Relaxed structures: W(110) on ZrO2(−111) (baddeleyite structure)

The metal film is strained to fit the substrate, and the learned potential PET-MAD placed it. DFT then relaxed the substrate's upper half and the film's two nearest planes, with the rest of the film rigid.

The substrate's slab alone (48 O and 24 Zr atoms), relaxed in r2SCAN+rVV10:
72
Lattice="6.7546 0 0 -0.2452 13.1314 0 0 0 28.2551" pbc="T T F"
O 1.728 1.572 5.5
O 4.982 8.137 5.5
O 4.702 2.448 5.938
O 1.203 9.013 5.938
O 3.224 5.801 6.017
O 6.479 12.367 6.017
Zr 6.711 1.498 6.373
O 0.113 3.634 6.358
Zr 3.211 8.064 6.373
O 3.368 10.199 6.358
Zr 4.855 4.407 6.643
Zr 1.355 10.973 6.643
O 6.225 6 6.698
O 2.725 12.566 6.698
Zr 3.099 1.501 6.938
Zr 1.436 5.115 6.913
Zr 6.354 8.067 6.938
Zr 4.691 11.681 6.913
O 2.896 3.671 7.44
O 6.15 10.236 7.44
O 5.1 0.525 7.634
O 1.6 7.091 7.634
O 1.13 1.45 7.989
O 4.385 8.015 7.989
O 5.102 4.09 8.623
O 1.602 10.656 8.623
O 1.15 4.805 9.001
O 4.405 11.371 9.001
O 3.37 1.708 9.226
O -0.13 8.273 9.226
Zr 3.125 3.917 9.546
Zr 6.38 10.483 9.546
O 3.343 5.962 9.634
O -0.157 12.527 9.634
Zr 4.875 0.289 9.808
Zr 1.375 6.855 9.808
Zr 1.389 0.954 9.969
Zr 4.644 7.52 9.969
O 6.174 1.872 10.137
O 2.674 8.438 10.137
Zr 6.377 3.922 10.245
Zr 2.877 10.488 10.245
O 6.173 6.104 10.552
O 2.673 12.67 10.552
O 1.613 3.013 10.78
O 4.868 9.578 10.78
O 4.412 3.739 11.163
O 0.913 10.305 11.163
O 1.641 6.373 11.793
O 4.896 12.939 11.793
O 1.174 0.722 12.14
O 4.429 7.287 12.14
O 6.623 4.152 12.352
O 3.123 10.717 12.352
Zr 1.335 2.703 12.861
Zr 6.431 6.318 12.851
Zr 4.589 9.269 12.861
Zr 2.931 12.883 12.851
O 3.299 1.82 13.087
Zr 4.667 3.414 13.143
O 6.553 8.385 13.087
Zr 1.167 9.98 13.143
O 2.654 4.186 13.422
Zr 2.817 6.323 13.407
O 5.909 10.751 13.422
Zr 6.072 12.889 13.407
O 6.303 2.013 13.759
O 2.803 8.579 13.759
O 4.82 5.375 13.851
O 1.32 11.94 13.851
O 1.045 6.25 14.286
O 4.3 12.816 14.286

The strained film alone (52 W atoms), relaxed in r2SCAN+rVV10:
52
Lattice="6.7546 0 0 -0.2452 13.1314 0 0 0 28.2551" pbc="T T F"
W 2.016 0.968 16.528
W 4.595 1.978 16.528
W 0.42 2.988 16.528
W 2.999 3.998 16.528
W 5.578 5.008 16.528
W 1.402 6.018 16.528
W 3.982 7.028 16.528
W 6.561 8.039 16.528
W 2.385 9.049 16.528
W 4.964 10.059 16.528
W 0.789 11.069 16.528
W 3.368 12.079 16.528
W 5.947 13.089 16.528
W 4.103 0.462 18.732
W 6.683 1.472 18.732
W 2.507 2.482 18.732
W 5.086 3.492 18.732
W 0.91 4.502 18.732
W 3.49 5.512 18.732
W 6.069 6.522 18.732
W 1.893 7.532 18.732
W 4.472 8.542 18.732
W 0.297 9.552 18.732
W 2.876 10.563 18.732
W 5.455 11.573 18.732
W 1.279 12.583 18.732
W 2.015 0.966 21.006
W 4.594 1.976 21.006
W 0.418 2.986 21.006
W 2.997 3.996 21.006
W 5.576 5.006 21.006
W 1.401 6.016 21.006
W 3.98 7.026 21.006
W 6.559 8.036 21.006
W 2.383 9.046 21.006
W 4.962 10.057 21.006
W 0.787 11.067 21.006
W 3.366 12.077 21.006
W 5.945 13.087 21.006
W 4.102 0.461 23.241
W 6.681 1.471 23.241
W 2.506 2.481 23.241
W 5.085 3.491 23.241
W 0.909 4.501 23.241
W 3.489 5.511 23.241
W 6.068 6.521 23.241
W 1.892 7.531 23.241
W 4.471 8.541 23.241
W 0.296 9.552 23.241
W 2.875 10.562 23.241
W 5.454 11.572 23.241
W 1.278 12.582 23.241
